Relaxed surfaces of AlSbO4 (I41md)

Miller indices refer to the conventional cell with roughly a = 6.4 Å, c = 6.0 Å. A slab's termination, or an adsorbate's site, needn't be the most stable one. Unless it was free, the lattice is the bulk crystal's, which may come from another functional.

A (100) slab (8 Al, 32 O and 8 Sb atoms), relaxed in r2SCAN+rVV10:
48
Lattice="5.9466 0 0 0 6.4004 0 0 0 26.4271" pbc="T T F"
O 1.505 0 7.104
O 4.586 0 7.059
Al 0.048 0 8.192
Sb 3.062 0 8.168
O 0.114 1.978 8.31
O 2.983 2.039 8.274
O 0.114 4.422 8.31
O 2.983 4.362 8.274
Sb 4.563 3.2 8.533
Al 1.517 3.2 8.618
O 1.507 0 9.571
O 4.501 0 9.598
O 1.565 3.2 10.415
O 4.473 3.2 10.455
Sb 1.58 0 11.507
Al 4.46 0 11.485
O 0 1.23 11.578
O 3.055 1.283 11.61
O 3.055 5.118 11.61
O 0 5.17 11.578
Sb 0.089 3.2 11.731
Al 2.983 3.2 11.702
O 4.454 3.2 12.904
O 1.581 3.2 12.954
O 1.481 0 13.523
O 4.554 0 13.473
Al 0.01 0 14.725
Sb 3.062 0 14.696
O 0.082 1.917 14.817
O 2.974 1.97 14.849
O 2.974 4.43 14.849
O 0.082 4.483 14.817
Al 1.487 3.2 14.942
Sb 4.554 3.2 14.92
O 1.499 0 15.973
O 4.539 0 16.012
O 1.527 3.2 16.829
O 4.481 3.2 16.857
Al 4.49 0 17.809
Sb 1.589 0 17.894
O 3.087 1.222 18.117
O 3.087 5.179 18.117
O 0.01 1.162 18.153
Al 3.021 3.2 18.235
O 0.01 5.239 18.153
Sb 0.089 3.2 18.259
O 4.478 3.2 19.323
O 1.613 3.2 19.368

A (110) slab (6 Al, 24 O and 6 Sb atoms), relaxed in r2SCAN+rVV10:
36
Lattice="5.4151 0 0 -2.15 4.97 0 0 0 27.3951" pbc="T T F"
O 0.268 1.581 7.046
O 1.755 4.006 7.052
Sb 3.13 4.94 7.978
Al 1.485 2.518 8.082
O 1.617 0.706 8.821
O 3.217 3.141 8.856
O 0.451 3.151 9.445
O 4.255 0.753 9.463
Al 4.307 2.495 10.29
Sb 0.482 4.914 10.306
O 2.765 1.746 11.143
O -1.088 4.171 11.192
O -0.014 1.688 11.676
O 1.691 4.221 11.715
Al 5.388 0.011 12.564
Sb 1.554 2.427 12.565
O 3.144 3.264 13.42
O 1.51 0.693 13.455
O 4.218 0.693 13.94
O 0.437 3.264 13.975
Al 2.681 0.011 14.831
Sb 4.262 2.427 14.83
O 2.693 1.688 15.719
O -1.016 4.221 15.68
O 1.619 4.171 16.203
O 0.057 1.746 16.252
Al 1.6 2.495 17.105
Sb 3.189 4.914 17.089
O 1.548 0.753 17.932
O 3.158 3.151 17.95
O 0.509 3.141 18.539
O 4.325 0.706 18.574
Al 4.193 2.518 19.313
Sb 0.422 4.94 19.417
O 2.975 1.581 20.349
O -0.953 4.006 20.343

A (310) slab (12 Al, 48 O and 12 Sb atoms), relaxed in r2SCAN+rVV10 with the first 32 atoms held:
72
Lattice="5.9466 0 0 -2.9733 10.12 0 0 0 27.0225" pbc="T T F"
O -1.398 9.717 11.188
O 1.499 9.735 11.24
Sb 1.585 3.036 11.384
Al 4.474 3.036 11.384
O -1.474 6.457 11.528
O 1.575 6.475 11.58
O 3.062 1.828 11.786
O 0.013 1.88 11.769
Sb 0.099 0 12.396
Al 2.987 0 12.396
O 2.986 8.24 13.023
O 0.089 8.292 13.005
O 4.549 3.645 13.212
O 1.499 3.663 13.264
Sb -1.388 7.084 13.408
Al 1.5 7.084 13.408
O 1.575 0.403 13.604
O 4.473 0.385 13.552
O 0.089 5.876 13.81
O 2.986 5.928 13.793
Al 0.014 4.048 14.42
Sb 3.072 4.048 14.42
O 0.089 2.22 15.029
O 2.986 2.168 15.047
O 1.575 7.693 15.236
O -1.474 7.711 15.288
Al 1.5 1.012 15.432
Sb 4.558 1.012 15.432
O 1.499 4.433 15.576
O 4.549 4.451 15.628
O -2.885 9.924 15.834
O 0.013 9.976 15.817
O 1.526 2.031 7.145
O 4.621 1.969 7.107
Sb 3.088 2.051 8.23
Al 0.07 1.935 8.284
O 3.007 0.08 8.736
O 0.12 0.111 8.769
O -1.451 5.674 9.201
O 1.612 5.653 9.173
Sb 1.589 9.108 9.415
O 1.508 2.374 9.52
O 4.551 2.381 9.545
O 0.008 7.972 9.539
Al -1.442 9.148 9.484
O 3.102 7.929 9.595
Sb 0.096 5.982 10.271
Al 3.032 5.956 10.282
O 0.01 4.143 11.022
O 3.077 4.202 10.989
Sb 0.099 8.123 16.444
Al 2.999 8.139 16.438
O 3.07 6.285 17.136
O 0.017 6.257 17.177
O 4.479 1.639 17.282
O 1.541 1.655 17.265
Al -1.456 5.014 17.335
Sb 1.591 5.012 17.432
O -1.468 8.469 17.593
O 1.597 8.481 17.63
O -0.001 4.05 18.007
O 3.109 3.97 17.981
Sb 0.094 2.005 18.646
Al 3.015 1.966 18.656
O 0.026 0.101 19.243
O 3.061 0.124 19.204
Al 1.552 8.952 19.412
Sb -1.39 8.943 19.522
O 4.479 2.412 19.629
O 1.608 2.453 19.68
O 0.15 7.911 20.005
O 3.001 7.963 20.056

A (211) slab (8 Al, 32 O and 8 Sb atoms), relaxed in r2SCAN+rVV10 with the first 18 atoms held:
48
Lattice="5.4151 0 0 -0.5174 8.7212 0 0 0 24.5197" pbc="T T F"
Sb 1.578 6.751 10.555
O 3.162 7.917 10.855
O 1.09 3.287 11.064
Al 1.067 1.389 11.163
O 0.454 8.197 11.316
O 3.872 3.583 11.47
Al -0.008 4.687 11.808
O 1.52 5.741 12.221
O 4.947 1.179 12.298
Sb 4.286 7.925 12.489
O 4.228 5.981 12.617
O 2.165 1.403 12.748
Sb 3.728 2.503 13.134
O -0.103 3.669 13.434
O 2.723 7.76 13.643
Al 2.7 5.862 13.742
O 2.604 3.949 13.895
O 0.089 8.056 14.049
O 1.017 0.902 6.893
O 0.096 5.833 7.249
Sb 0.328 7.758 7.395
O 3.831 1.211 7.645
Sb -0.019 2.208 8.056
O 1.482 3.377 8.211
O 4.193 7.519 8.519
O 4.203 3.77 8.606
Al 4.404 5.635 8.722
O 1.64 7.833 8.847
Al 3.725 0.26 9.251
O 2.754 5.438 9.586
O 5.326 1.217 9.697
Sb 2.626 3.442 9.865
O 2.584 1.5 10.033
O 0.04 5.634 10.157
Al 2.142 0.35 14.429
O 3.663 1.442 14.764
O 1.118 5.677 14.88
O 1.086 1.764 15.16
Sb 1.142 3.735 15.223
O 3.808 5.911 15.223
Sb -0.078 7.06 15.903
Al 4.943 1.458 15.961
O 1.537 8.139 16.055
O 4.923 3.289 16.29
Al 3.861 4.74 16.603
O 2.321 3.942 16.714
O 4.399 8.603 16.656
O 5.05 5.826 17.356
